Relaxed structures from a DFT study of interstitial H at the prismatic stacking fault on (11-20) in AlN (P63mc)

They can include metastable forms and reference structures, such as a clean host or a free molecule. Learned potentials proposed many of the starting structures, and made any amorphous part.

A guest at one site (Al120HN120, charge +1), relaxed in r2SCAN:
241
Lattice="9.9579 0 0 0 10.7633 0 -2.4895 0 23.4933" pbc="T T T"
Al 0.014 0.898 0.702
N 3.092 0.897 0.716
Al 4.99 0.897 0.707
N 8.071 0.897 0.705
N 0.602 4.486 0.715
Al 2.501 4.488 0.708
N 5.582 4.486 0.717
Al 7.481 4.488 0.705
Al 0.013 6.28 0.707
N 3.092 6.281 0.717
Al 4.991 6.28 0.709
N 8.071 6.279 0.713
N 0.602 9.869 0.714
Al 2.502 9.868 0.709
N 5.581 9.868 0.717
Al 7.48 9.867 0.702
Al 7.472 1.796 2.236
N 0.605 1.797 2.264
Al 2.503 1.799 2.254
N 5.573 1.793 2.273
Al 0.011 3.59 2.258
N 3.09 3.591 2.269
Al 4.988 3.59 2.26
N 8.066 3.587 2.268
N 0.601 7.178 2.267
Al 2.501 7.179 2.261
N 5.579 7.178 2.271
Al 7.478 7.179 2.254
Al 0.011 8.968 2.254
N 3.091 8.974 2.274
Al 4.989 8.97 2.261
N 8.068 8.971 2.263
Al 0.006 0.886 3.788
N 3.077 0.908 3.835
Al 4.981 0.898 3.821
N 8.075 0.888 3.786
N 0.604 4.487 3.818
Al 2.502 4.493 3.81
N 5.571 4.484 3.826
Al 7.47 4.503 3.8
Al 0.012 6.28 3.811
N 3.089 6.284 3.823
Al 4.986 6.281 3.816
N 8.069 6.283 3.813
N 0.602 9.865 3.818
Al 2.499 9.869 3.817
N 5.571 9.87 3.829
Al 7.47 9.861 3.802
Al 2.413 1.827 5.326
Al 7.547 1.86 5.266
Al 0.009 8.952 5.349
N 8.078 8.951 5.347
N 0.515 1.794 5.376
N 5.632 1.808 5.354
Al 0.005 3.619 5.369
N 3.076 3.581 5.377
Al 4.98 3.587 5.375
N 8.074 3.63 5.371
N 0.603 7.169 5.377
Al 2.502 7.172 5.373
N 5.571 7.176 5.379
Al 7.47 7.162 5.36
N 3.078 8.981 5.392
Al 4.983 8.972 5.376
Al -0.057 0.891 6.931
N 2.826 0.914 6.933
H 3.835 0.934 6.93
Al 5.815 0.887 6.931
N 7.9 0.906 6.932
N 0.598 4.483 6.931
Al 2.495 4.496 6.929
N 5.569 4.472 6.931
Al 7.466 4.51 6.928
Al 0.007 6.277 6.929
N 3.087 6.284 6.932
Al 4.984 6.271 6.929
N 8.062 6.297 6.931
Al 7.553 9.749 6.929
Al 2.418 9.828 6.93
N 5.64 9.826 6.932
N 0.52 9.859 6.932
N 0.528 1.79 8.485
Al 2.415 1.847 8.542
N 5.635 1.803 8.513
Al 0.006 3.6 8.495
N 3.084 3.589 8.484
Al 4.979 3.57 8.49
N 8.081 3.638 8.491
N 0.611 7.163 8.485
Al 2.502 7.191 8.492
N 5.579 7.169 8.483
Al 7.47 7.182 8.504
Al 0.008 8.932 8.517
N 3.086 8.986 8.47
Al 4.983 8.951 8.489
N 8.085 8.958 8.514
Al 7.535 1.884 8.602
Al 0.015 0.886 10.04
Al 4.986 0.891 10.013
N 8.09 0.949 10.044
N 3.087 0.965 10.002
N 0.618 4.425 10.015
N 5.582 4.424 10.007
Al 2.511 4.499 10.021
Al 7.477 4.514 10.028
Al 0.02 6.278 10.022
N 3.1 6.348 10.013
Al 4.993 6.281 10.019
N 8.08 6.349 10.021
N 0.612 9.804 10.016
N 5.582 9.808 10.004
Al 2.505 9.867 10.017
Al 7.478 9.861 10.032
Al 2.508 0.892 11.828
Al 7.48 0.884 11.844
N 0.615 0.955 11.823
N 5.585 0.959 11.81
N 3.101 4.425 11.815
N 8.079 4.424 11.817
Al 0.018 4.49 11.825
Al 4.997 4.49 11.823
N 0.611 6.345 11.817
Al 2.507 6.279 11.826
N 5.592 6.344 11.814
Al 7.488 6.282 11.832
N 3.102 9.804 11.81
N 8.077 9.795 11.821
Al 0.018 9.863 11.832
Al 4.996 9.868 11.823
Al 0.013 1.817 13.346
N 3.1 1.787 13.341
Al 4.991 1.817 13.341
N 8.079 1.785 13.347
N 0.61 3.597 13.342
Al 2.503 3.568 13.341
N 5.589 3.597 13.34
Al 7.481 3.567 13.342
Al 0.014 7.197 13.346
N 3.101 7.169 13.343
Al 4.992 7.197 13.342
N 8.081 7.167 13.349
Al 2.504 8.949 13.342
Al 7.48 8.944 13.35
N 0.613 8.977 13.346
N 5.588 8.979 13.341
N 0.604 0.905 14.893
Al 2.502 0.888 14.9
N 5.583 0.905 14.889
Al 7.481 0.887 14.904
Al 0.013 4.495 14.9
N 3.094 4.478 14.89
Al 4.992 4.495 14.898
N 8.073 4.477 14.891
N 0.605 6.286 14.893
Al 2.503 6.269 14.9
N 5.583 6.286 14.891
Al 7.481 6.267 14.903
Al 0.013 9.877 14.902
N 3.094 9.86 14.89
Al 4.991 9.878 14.899
N 8.073 9.86 14.893
Al 0.016 1.798 16.449
N 3.095 1.793 16.443
Al 4.994 1.798 16.446
N 8.074 1.793 16.445
N 0.605 3.591 16.444
Al 2.505 3.586 16.447
N 5.584 3.591 16.442
Al 7.484 3.586 16.448
Al 0.016 7.179 16.449
N 3.095 7.174 16.443
Al 4.995 7.179 16.447
N 8.074 7.174 16.445
N 0.606 8.972 16.445
Al 2.505 8.968 16.447
N 5.584 8.972 16.442
Al 7.484 8.967 16.449
N 0.606 0.898 17.998
Al 2.505 0.897 17.998
N 5.585 0.898 17.996
Al 7.484 0.896 17.999
N -1.884 4.485 17.997
Al 0.016 4.487 17.998
N 3.095 4.485 17.997
Al 4.995 4.487 17.997
N 0.606 6.28 17.998
Al 2.505 6.278 17.998
N 5.585 6.28 17.997
Al 7.484 6.278 17.999
N -1.884 9.867 17.998
Al 0.016 9.868 17.999
N 3.095 9.867 17.997
Al 4.995 9.868 17.997
N -1.883 1.795 19.55
Al 0.016 1.796 19.549
N 3.095 1.795 19.55
Al 4.994 1.796 19.546
Al 2.505 3.588 19.549
N 5.585 3.589 19.549
Al 7.484 3.588 19.548
Al 0.016 7.177 19.55
Al 4.995 7.177 19.548
Al 2.505 8.97 19.549
N 5.585 8.97 19.549
Al 7.484 8.97 19.549
N 0.606 3.589 19.55
N -1.884 7.177 19.55
N 3.095 7.177 19.55
N 0.606 8.97 19.551
N 0.605 0.898 21.103
Al 2.504 0.898 21.099
N 5.584 0.897 21.099
Al 7.484 0.898 21.097
N -1.884 4.487 21.102
Al 0.015 4.487 21.099
N 3.094 4.486 21.103
Al 4.994 4.487 21.098
N 0.605 6.28 21.104
Al 2.504 6.279 21.1
N 5.584 6.279 21.102
Al 7.484 6.279 21.099
N -1.884 9.868 21.103
Al 0.015 9.868 21.1
N 3.094 9.868 21.103
Al 4.994 9.868 21.097
Al 0.014 1.796 22.649
Al 4.992 1.796 22.643
Al 7.482 3.589 22.649
Al 4.993 7.177 22.648
Al 7.483 8.97 22.648
N -1.885 1.796 22.653
N 3.093 1.796 22.656
N 0.604 3.589 22.657
Al 2.503 3.589 22.651
N 5.583 3.588 22.654
N -1.885 7.177 22.656
Al 0.014 7.177 22.651
N 3.093 7.177 22.657
N 0.604 8.971 22.658
Al 2.503 8.97 22.651
N 5.583 8.969 22.653

A guest at one site (Al120HN120, charge +1), relaxed in r2SCAN:
241
Lattice="9.9579 0 0 0 10.7633 0 -2.4895 0 23.4933" pbc="T T T"
Al 0.016 0.897 0.708
N 3.095 0.897 0.716
Al 4.994 0.896 0.709
N 8.074 0.896 0.711
N 0.606 4.487 0.713
Al 2.505 4.487 0.709
N 5.584 4.486 0.714
Al 7.483 4.487 0.702
Al 0.015 6.279 0.709
N 3.095 6.279 0.716
Al 4.994 6.279 0.71
N 8.074 6.279 0.713
N 0.606 9.868 0.715
Al 2.505 9.868 0.711
N 5.584 9.867 0.716
Al 7.484 9.867 0.708
N 0.605 1.795 2.266
Al 2.504 1.794 2.261
N 5.584 1.794 2.268
Al 7.483 1.793 2.254
Al 0.016 3.587 2.254
N 3.094 3.587 2.268
Al 4.992 3.586 2.257
N 8.074 3.586 2.256
N 0.604 7.176 2.269
Al 2.504 7.178 2.261
N 5.584 7.176 2.269
Al 7.483 7.177 2.258
Al 0.015 8.969 2.26
N 3.094 8.971 2.27
Al 4.994 8.969 2.261
N 8.073 8.969 2.266
Al 0.015 0.893 3.806
N 3.095 0.9 3.824
Al 4.993 0.894 3.812
N 8.072 0.896 3.812
N 0.608 4.485 3.816
Al 2.506 4.489 3.807
N 5.577 4.481 3.82
Al 7.476 4.485 3.788
Al 0.014 6.278 3.812
N 3.093 6.28 3.821
Al 4.991 6.278 3.812
N 8.07 6.276 3.821
N 0.605 9.865 3.82
Al 2.504 9.869 3.814
N 5.583 9.865 3.822
Al 7.482 9.868 3.807
Al 0.014 3.574 5.341
N 8.082 3.578 5.338
N 0.608 1.789 5.37
Al 2.504 1.795 5.368
N 5.578 1.792 5.381
Al 7.478 1.787 5.352
N 3.082 3.598 5.388
Al 4.985 3.582 5.364
N 0.606 7.173 5.374
Al 2.505 7.183 5.363
N 5.576 7.171 5.378
Al 7.475 7.192 5.354
Al 0.016 8.967 5.364
N 3.092 8.974 5.377
Al 4.99 8.967 5.367
N 8.073 8.972 5.367
Al 7.545 4.554 6.813
Al 0.02 0.87 6.9
N 3.084 0.909 6.94
Al 4.985 0.881 6.919
N 8.088 0.878 6.895
N 0.53 4.476 6.929
Al 2.428 4.521 6.883
N 5.635 4.494 6.89
Al 0.008 6.298 6.923
N 3.079 6.277 6.929
Al 4.981 6.271 6.923
N 8.077 6.321 6.925
N 0.607 9.851 6.929
Al 2.504 9.866 6.925
N 5.576 9.854 6.929
Al 7.474 9.855 6.911
N 5.649 1.734 8.474
Al 7.555 1.682 8.474
N 0.553 1.789 8.477
Al 2.448 1.772 8.487
Al 5.785 3.549 8.453
Al -0.056 3.564 8.48
N 2.856 3.616 8.5
N 7.91 3.586 8.468
N 0.601 7.169 8.487
Al 2.492 7.196 8.487
N 5.575 7.157 8.482
Al 7.467 7.207 8.49
Al 4.988 8.947 8.488
Al 0.009 8.954 8.488
N 3.097 8.973 8.484
N 8.072 8.983 8.482
H 3.852 3.727 8.633
Al 0.026 0.88 10.028
Al 4.994 0.895 10.013
N 8.099 0.939 10.03
N 3.096 0.966 10.002
N 0.492 4.427 10.016
N 5.621 4.423 10.021
Al -0.003 6.312 10.028
N 3.074 6.324 10.007
Al 4.974 6.267 10.005
N 8.066 6.374 10.029
N 0.613 9.799 10.013
N 5.586 9.801 10.011
Al 7.482 9.849 10.028
Al 2.509 9.861 10.016
Al 2.38 4.52 10.067
Al 7.549 4.539 10.088
Al 2.506 0.894 11.822
Al 7.482 0.886 11.83
N 0.612 0.961 11.818
N 5.586 0.965 11.809
N 3.074 4.422 11.813
Al 4.978 4.485 11.822
Al 2.511 6.298 11.835
N 5.559 6.343 11.809
Al 7.454 6.312 11.846
N 0.614 6.353 11.817
N 3.099 9.806 11.813
N 8.076 9.796 11.823
Al 0.017 9.868 11.827
Al 4.995 9.87 11.821
Al -0.007 4.516 11.857
N 8.068 4.461 11.863
Al 0.008 1.819 13.343
N 3.094 1.789 13.34
Al 4.985 1.816 13.34
N 8.072 1.792 13.34
N 0.6 3.602 13.349
Al 2.491 3.567 13.349
N 5.575 3.6 13.34
Al 0.009 7.206 13.35
Al 4.982 7.204 13.348
N 0.608 8.983 13.347
Al 2.499 8.958 13.346
N 5.584 8.982 13.343
Al 7.466 3.57 13.362
N 3.094 7.177 13.352
N 8.072 7.179 13.355
Al 7.475 8.957 13.355
N 0.599 0.911 14.891
Al 2.497 0.892 14.901
N 5.579 0.91 14.889
Al 7.477 0.893 14.904
Al 0.004 4.498 14.91
N 3.085 4.482 14.892
Al 4.983 4.499 14.903
N 8.064 4.481 14.902
N 0.596 6.29 14.893
Al 2.494 6.273 14.907
N 5.577 6.29 14.891
Al 7.475 6.273 14.91
Al 0.009 9.883 14.904
N 3.089 9.865 14.893
Al 4.987 9.882 14.902
N 8.069 9.867 14.897
N 3.09 1.796 16.443
Al 4.99 1.8 16.449
N 8.069 1.797 16.445
N 0.601 3.594 16.447
N 5.578 3.594 16.443
N 3.09 7.177 16.445
N 8.069 7.179 16.448
N 0.602 8.976 16.445
N 5.58 8.976 16.443
Al 0.011 1.801 16.451
Al 2.5 3.589 16.452
Al 7.478 3.589 16.457
Al 0.011 7.183 16.453
Al 4.99 7.183 16.451
Al 2.501 8.971 16.451
Al 7.48 8.972 16.453
N 0.603 0.901 17.998
Al 2.502 0.899 18.001
N 5.582 0.901 17.996
Al 7.481 0.899 18.002
N -1.887 4.488 18.001
Al 0.013 4.49 18.004
N 3.092 4.488 17.998
Al 4.991 4.489 18.001
N 0.603 6.283 17.999
Al 2.502 6.281 18.003
N 5.582 6.282 17.997
Al 7.481 6.281 18.004
N -1.886 9.87 18
Al 0.013 9.871 18.002
N 3.093 9.869 17.998
Al 4.992 9.871 18.001
N 5.583 3.59 19.549
N 5.583 8.972 19.549
N -1.885 1.797 19.551
Al 0.014 1.797 19.552
N 3.094 1.797 19.55
Al 4.993 1.797 19.55
N 0.604 3.59 19.551
Al 2.504 3.59 19.552
Al 7.482 3.59 19.553
N -1.885 7.179 19.552
Al 0.014 7.179 19.553
N 3.094 7.179 19.551
Al 4.993 7.179 19.551
N 0.604 8.972 19.551
Al 2.504 8.972 19.552
Al 7.483 8.972 19.553
N 0.605 0.898 21.103
Al 2.505 0.898 21.101
N 5.584 0.898 21.101
Al 7.484 0.898 21.101
N -1.884 4.488 21.104
Al 0.015 4.487 21.103
N 3.095 4.487 21.103
Al 4.994 4.487 21.1
N 0.605 6.28 21.104
Al 2.504 6.28 21.102
N 5.584 6.28 21.102
Al 7.484 6.28 21.103
N -1.884 9.869 21.104
Al 0.015 9.869 21.103
N 3.095 9.869 21.104
Al 4.994 9.869 21.101
Al 4.994 1.795 22.65
N -1.884 1.796 22.655
Al 0.016 1.796 22.653
N 3.095 1.796 22.656
N 0.606 3.588 22.656
Al 2.505 3.589 22.651
N 5.585 3.588 22.651
Al 7.484 3.589 22.651
N -1.884 7.178 22.656
Al 0.015 7.178 22.653
N 3.095 7.178 22.656
Al 4.994 7.178 22.651
N 0.606 8.97 22.656
Al 2.505 8.971 22.653
N 5.585 8.97 22.654
Al 7.484 8.971 22.652

A guest at one site (Al120HN120, charge +1), relaxed in r2SCAN:
241
Lattice="9.9579 0 0 0 10.7633 0 -2.4895 0 23.4933" pbc="T T T"
Al 0.013 0.892 0.706
N 3.093 0.891 0.711
Al 4.993 0.892 0.705
N 8.071 0.893 0.712
N 0.604 4.48 0.718
Al 2.503 4.48 0.711
N 5.582 4.481 0.714
Al 7.482 4.482 0.708
Al 0.014 6.274 0.71
N 3.093 6.273 0.716
Al 4.993 6.274 0.709
N 8.072 6.275 0.714
N 0.603 9.862 0.715
Al 2.503 9.861 0.708
N 5.582 9.862 0.714
Al 7.482 9.863 0.708
N 0.602 1.787 2.267
Al 2.501 1.785 2.255
N 5.581 1.788 2.265
Al 7.481 1.789 2.257
Al 0.013 3.58 2.262
N 3.092 3.579 2.274
Al 4.993 3.581 2.257
N 8.071 3.583 2.268
N 0.603 7.167 2.272
Al 2.502 7.167 2.263
N 5.581 7.169 2.269
Al 7.481 7.171 2.261
Al 0.012 8.961 2.26
N 3.092 8.96 2.266
Al 4.992 8.963 2.259
N 8.07 8.964 2.267
Al 0.007 0.885 3.807
N 3.09 0.886 3.814
Al 4.991 0.887 3.807
N 8.067 0.892 3.818
N 0.604 4.474 3.829
Al 2.501 4.477 3.815
N 5.58 4.477 3.819
Al 7.481 4.481 3.811
Al 0.011 6.269 3.816
N 3.092 6.266 3.828
Al 4.992 6.271 3.813
N 8.07 6.273 3.822
N 0.6 9.856 3.822
Al 2.499 9.854 3.809
N 5.578 9.859 3.819
Al 7.478 9.86 3.812
Al 2.491 1.778 5.348
N 0.596 1.781 5.372
N 5.575 1.787 5.37
Al 7.474 1.79 5.36
Al 0.01 3.573 5.368
N 3.091 3.574 5.4
Al 4.996 3.576 5.357
N 8.072 3.586 5.376
N 0.602 7.159 5.383
Al 2.499 7.161 5.369
N 5.577 7.166 5.376
Al 7.479 7.173 5.367
Al 0.006 8.955 5.365
N 3.089 8.951 5.372
Al 4.99 8.96 5.363
N 8.066 8.965 5.374
Al -0.021 0.87 6.899
N 3.084 0.881 6.9
Al 4.991 0.879 6.91
N 8.052 0.898 6.919
N 0.615 4.458 6.95
Al 2.487 4.495 6.896
N 5.582 4.484 6.908
Al 7.487 4.499 6.908
Al 0.008 6.268 6.931
Al 4.992 6.277 6.922
N 8.07 6.284 6.93
Al 2.49 9.847 6.904
N 0.594 9.853 6.923
N 5.571 9.854 6.924
Al 7.468 9.866 6.917
N 3.087 6.258 6.953
Al 2.409 1.676 8.419
N 0.566 1.776 8.466
N 5.585 1.785 8.468
Al 7.481 1.801 8.476
Al -0.021 3.564 8.491
Al 5.127 3.585 8.459
N 8.049 3.598 8.478
N 0.6 7.17 8.482
Al 2.488 7.212 8.488
N 5.578 7.167 8.476
Al 7.472 7.2 8.482
Al 4.985 8.95 8.479
Al 0 8.952 8.482
N 3.09 8.986 8.475
N 8.067 8.98 8.477
N 3.138 3.536 8.603
H 3.403 2.936 9.42
Al -0.008 0.888 10.013
Al 5.009 0.883 10
N 3.096 0.991 9.986
N 8.063 0.959 10.003
N 0.578 4.436 10.001
N 5.588 4.435 10.008
Al 7.489 4.502 10.019
Al -0.009 6.303 10.016
Al 4.993 6.293 10.012
N 3.088 6.378 10.017
N 8.063 6.355 10.01
N 0.605 9.809 10.002
N 5.579 9.802 10.003
Al 2.498 9.861 10.012
Al 7.478 9.865 10.009
Al 2.431 4.599 10.062
Al 2.494 0.905 11.813
Al 7.476 0.898 11.815
N 0.601 0.97 11.801
N 5.579 0.968 11.801
N 3.086 4.449 11.81
N 8.069 4.436 11.814
Al 0 4.505 11.828
Al 4.989 4.505 11.82
Al 2.504 6.321 11.844
Al 7.472 6.29 11.821
N 0.607 6.356 11.808
N 5.575 6.355 11.81
N 3.093 9.82 11.802
N 8.072 9.808 11.807
Al 0.01 9.874 11.817
Al 4.992 9.877 11.817
Al 0.003 1.825 13.333
N 3.091 1.799 13.327
Al 4.984 1.824 13.331
N 8.069 1.793 13.331
N 0.601 3.607 13.334
Al 2.492 3.579 13.338
N 5.578 3.607 13.332
Al 7.471 3.574 13.338
Al 0.004 7.209 13.34
Al 4.99 7.211 13.344
N 8.071 7.176 13.338
N 0.605 8.989 13.336
Al 2.496 8.971 13.341
N 5.583 8.99 13.336
Al 7.476 8.958 13.338
N 3.098 7.193 13.353
N 0.597 0.915 14.881
Al 2.495 0.901 14.893
N 5.576 0.916 14.881
Al 7.475 0.896 14.893
Al 0.005 4.503 14.897
N 3.086 4.488 14.884
Al 4.985 4.503 14.896
N 8.065 4.484 14.885
N 0.597 6.295 14.885
Al 2.495 6.28 14.903
N 5.577 6.294 14.887
Al 7.476 6.276 14.898
Al 0.006 9.887 14.896
N 3.088 9.874 14.886
Al 4.987 9.888 14.896
N 8.066 9.867 14.885
Al 0.01 1.804 16.443
N 3.089 1.801 16.436
Al 4.989 1.804 16.443
N 8.068 1.798 16.437
N 0.6 3.597 16.437
Al 2.499 3.594 16.444
N 5.578 3.597 16.437
Al 7.478 3.591 16.445
Al 0.01 7.186 16.446
N 3.09 7.182 16.442
Al 4.99 7.186 16.447
N 8.069 7.18 16.44
N 0.6 8.979 16.437
Al 2.5 8.976 16.444
N 5.579 8.98 16.437
Al 7.479 8.974 16.444
N 0.602 0.903 17.99
Al 2.501 0.902 17.994
N 5.58 0.903 17.99
Al 7.48 0.9 17.995
N -1.888 4.488 17.994
Al 0.012 4.491 17.997
N 3.091 4.49 17.993
Al 4.991 4.491 17.996
N 0.602 6.284 17.993
Al 2.501 6.283 17.998
N 5.581 6.284 17.993
Al 7.48 6.282 17.997
N -1.888 9.87 17.993
Al 0.012 9.873 17.996
N 3.091 9.872 17.993
Al 4.991 9.873 17.996
N -1.887 1.796 19.546
Al 0.013 1.797 19.547
N 3.092 1.797 19.546
Al 4.992 1.797 19.546
N 0.603 3.59 19.546
Al 2.502 3.59 19.547
N 5.582 3.591 19.546
Al 7.481 3.59 19.548
N -1.887 7.178 19.548
Al 0.013 7.179 19.549
N 3.092 7.179 19.549
Al 4.992 7.179 19.549
N 0.603 8.972 19.545
Al 2.503 8.972 19.547
N 5.582 8.972 19.545
Al 7.482 8.971 19.547
N 0.603 0.897 21.098
Al 2.503 0.897 21.097
N 5.582 0.897 21.098
Al 7.482 0.897 21.098
N -1.886 4.485 21.102
Al 0.014 4.485 21.1
N 3.093 4.485 21.101
Al 4.993 4.486 21.099
N 0.603 6.278 21.101
Al 2.503 6.279 21.099
N 5.583 6.279 21.1
Al 7.482 6.278 21.1
N -1.886 9.867 21.101
Al 0.014 9.867 21.099
N 3.093 9.867 21.1
Al 4.993 9.867 21.099
Al 0.014 1.792 22.649
Al 4.993 1.793 22.649
Al 2.503 3.586 22.649
Al 2.503 8.967 22.649
Al 7.482 8.967 22.65
N -1.886 1.792 22.654
N 3.093 1.793 22.653
N 0.603 3.585 22.655
N 5.583 3.586 22.653
Al 7.482 3.585 22.651
N -1.886 7.173 22.656
Al 0.014 7.173 22.652
N 3.093 7.174 22.655
Al 4.993 7.174 22.651
N 0.604 8.966 22.653
N 5.583 8.967 22.653

A guest at one site (Al120HN120, charge +1), relaxed in r2SCAN:
241
Lattice="9.9579 0 0 0 10.7633 0 -2.4895 0 23.4933" pbc="T T T"
Al 0.011 0.888 0.704
N 3.092 0.889 0.712
Al 4.993 0.89 0.704
N 8.07 0.893 0.715
N 0.607 4.477 0.725
Al 2.504 4.478 0.712
N 5.582 4.48 0.714
Al 7.484 4.482 0.706
Al 0.014 6.272 0.712
N 3.095 6.267 0.723
Al 4.995 6.274 0.708
N 8.072 6.274 0.718
N 0.603 9.859 0.718
Al 2.502 9.856 0.706
N 5.581 9.862 0.715
Al 7.481 9.862 0.708
Al 2.495 1.78 2.248
N 0.599 1.786 2.269
N 5.578 1.791 2.267
Al 7.478 1.79 2.257
Al 0.015 3.577 2.265
N 3.093 3.576 2.297
Al 4.998 3.581 2.252
N 8.076 3.585 2.27
N 0.605 7.164 2.277
Al 2.502 7.164 2.264
N 5.58 7.172 2.27
Al 7.482 7.173 2.261
Al 0.009 8.96 2.262
N 3.091 8.953 2.267
Al 4.992 8.965 2.259
N 8.068 8.965 2.269
Al -0.014 0.881 3.8
N 3.086 0.878 3.8
Al 4.993 0.889 3.81
N 8.056 0.892 3.817
N 0.617 4.469 3.846
Al 2.493 4.495 3.8
N 5.589 4.496 3.799
Al 7.494 4.494 3.804
Al 0.013 6.28 3.827
N 3.091 6.26 3.845
Al 4.995 6.289 3.818
N 8.074 6.28 3.825
Al 2.494 9.843 3.804
N 0.596 9.861 3.82
N 5.573 9.862 3.82
Al 7.472 9.859 3.816
Al 2.419 1.671 5.323
Al 5.14 3.604 5.345
N 0.565 1.784 5.37
N 5.578 1.792 5.37
Al 7.484 1.782 5.372
Al -0.018 3.583 5.383
N 8.043 3.592 5.378
N 0.595 7.176 5.382
Al 2.491 7.194 5.38
N 5.573 7.174 5.377
Al 7.474 7.183 5.374
Al 0.002 8.972 5.375
N 3.084 8.98 5.376
Al 4.986 8.97 5.373
N 8.062 8.975 5.378
N 3.125 3.543 5.466
H 3.414 3.043 6.324
Al -0.013 0.881 6.94
N 3.078 0.927 6.911
Al 4.992 0.884 6.927
N 8.054 0.905 6.932
N 0.565 4.49 6.933
N 5.577 4.485 6.926
Al 7.481 4.507 6.942
Al -0.019 6.295 6.934
N 3.084 6.321 6.939
Al 4.989 6.284 6.933
N 8.053 6.297 6.933
N 0.595 9.863 6.929
Al 2.492 9.875 6.933
N 5.569 9.86 6.927
Al 7.469 9.873 6.931
Al 2.417 4.606 7.016
N 0.595 1.79 8.477
Al 2.48 1.818 8.497
N 5.572 1.792 8.474
Al 7.467 1.817 8.493
Al -0.011 3.566 8.505
N 3.086 3.61 8.458
Al 4.993 3.576 8.495
N 8.062 3.6 8.484
N 0.602 7.174 8.483
Al 2.492 7.226 8.51
N 5.578 7.173 8.483
Al 7.469 7.206 8.498
Al 0.001 8.956 8.495
N 3.094 8.998 8.484
Al 4.986 8.956 8.494
N 8.069 8.984 8.482
Al 0.008 0.899 10.017
Al 4.992 0.901 10.014
N 3.094 0.975 10.006
N 8.071 0.967 10.007
N 0.611 4.425 10.006
N 5.581 4.429 10.008
Al 2.505 4.491 10.024
Al 7.478 4.494 10.019
Al 0.012 6.281 10.016
N 3.094 6.345 10.007
Al 4.992 6.284 10.017
N 8.074 6.344 10.008
N 0.606 9.812 10.007
N 5.585 9.813 10.007
Al 2.5 9.883 10.017
Al 7.481 9.876 10.015
Al 2.503 0.903 11.821
Al 7.482 0.9 11.819
N 0.608 0.967 11.81
N 5.586 0.968 11.81
N 3.099 4.425 11.812
N 8.076 4.425 11.811
Al 0.015 4.491 11.82
Al 4.995 4.493 11.822
N 0.608 6.344 11.811
Al 2.504 6.281 11.821
N 5.588 6.346 11.811
Al 7.484 6.281 11.82
N 3.098 9.813 11.81
N 8.076 9.809 11.81
Al 0.015 9.874 11.819
Al 4.995 9.876 11.818
Al 0.01 1.819 13.338
N 3.098 1.79 13.34
Al 4.99 1.82 13.338
N 8.076 1.789 13.339
N 0.608 3.6 13.339
Al 2.5 3.57 13.339
N 5.588 3.601 13.339
Al 7.479 3.569 13.338
Al 0.011 7.201 13.338
N 3.098 7.172 13.338
Al 4.99 7.202 13.338
N 8.077 7.171 13.339
N 0.609 8.982 13.337
Al 2.501 8.953 13.335
N 5.587 8.983 13.337
Al 7.479 8.952 13.336
N 0.602 0.907 14.887
Al 2.501 0.889 14.895
N 5.581 0.907 14.887
Al 7.48 0.889 14.895
Al 0.011 4.497 14.896
N 3.092 4.48 14.889
Al 4.991 4.498 14.896
N 8.071 4.48 14.889
N 0.602 6.289 14.888
Al 2.501 6.272 14.895
N 5.581 6.289 14.888
Al 7.48 6.271 14.895
Al 0.011 9.879 14.894
N 3.092 9.861 14.888
Al 4.99 9.879 14.894
N 8.071 9.861 14.888
Al 0.014 1.797 16.443
N 3.093 1.793 16.441
Al 4.994 1.798 16.443
N 8.072 1.792 16.441
N 0.604 3.591 16.441
Al 2.504 3.586 16.444
N 5.583 3.591 16.441
Al 7.483 3.586 16.444
Al 0.015 7.179 16.444
N 3.094 7.174 16.442
Al 4.994 7.18 16.444
N 8.072 7.174 16.442
N 0.604 8.973 16.44
Al 2.504 8.968 16.443
N 5.583 8.973 16.44
Al 7.483 8.968 16.443
N 0.605 0.897 17.995
Al 2.505 0.895 17.994
N 5.584 0.897 17.995
Al 7.484 0.895 17.995
N -1.884 4.483 17.998
Al 0.015 4.485 17.997
N 3.094 4.484 17.996
Al 4.994 4.486 17.995
N 0.605 6.279 17.996
Al 2.505 6.277 17.995
N 5.584 6.279 17.996
Al 7.484 6.277 17.996
N -1.885 9.865 17.996
Al 0.015 9.867 17.995
N 3.094 9.865 17.996
Al 4.994 9.867 17.995
N -1.884 1.792 19.55
Al 0.015 1.792 19.546
N 3.095 1.792 19.549
Al 4.995 1.793 19.546
Al 2.505 3.585 19.546
N 5.585 3.586 19.549
Al 7.484 3.585 19.548
Al 0.016 7.173 19.548
Al 4.995 7.174 19.547
N 0.605 8.967 19.549
Al 2.505 8.967 19.546
N 5.584 8.968 19.548
Al 7.484 8.966 19.546
N 0.605 3.585 19.552
N -1.884 7.173 19.551
N 3.095 7.173 19.55
N 0.605 0.892 21.101
Al 2.505 0.893 21.096
N 5.584 0.894 21.102
Al 7.483 0.892 21.097
N -1.883 4.481 21.107
Al 0.016 4.481 21.101
N 3.095 4.482 21.103
Al 4.995 4.482 21.098
N 0.606 6.274 21.105
Al 2.505 6.275 21.098
N 5.585 6.275 21.103
Al 7.484 6.275 21.1
N -1.884 9.862 21.104
Al 0.015 9.862 21.097
N 3.095 9.863 21.103
Al 4.994 9.863 21.097
Al 0.014 1.787 22.646
Al 4.994 1.79 22.648
Al 2.506 3.582 22.647
Al 4.994 7.172 22.65
Al 2.504 8.965 22.648
Al 7.483 8.963 22.65
N -1.885 1.789 22.657
N 3.094 1.79 22.655
N 0.605 3.581 22.664
N 5.585 3.584 22.657
Al 7.484 3.582 22.652
N -1.884 7.169 22.661
Al 0.015 7.169 22.652
N 3.094 7.171 22.657
N 0.605 8.962 22.656
N 5.583 8.965 22.656
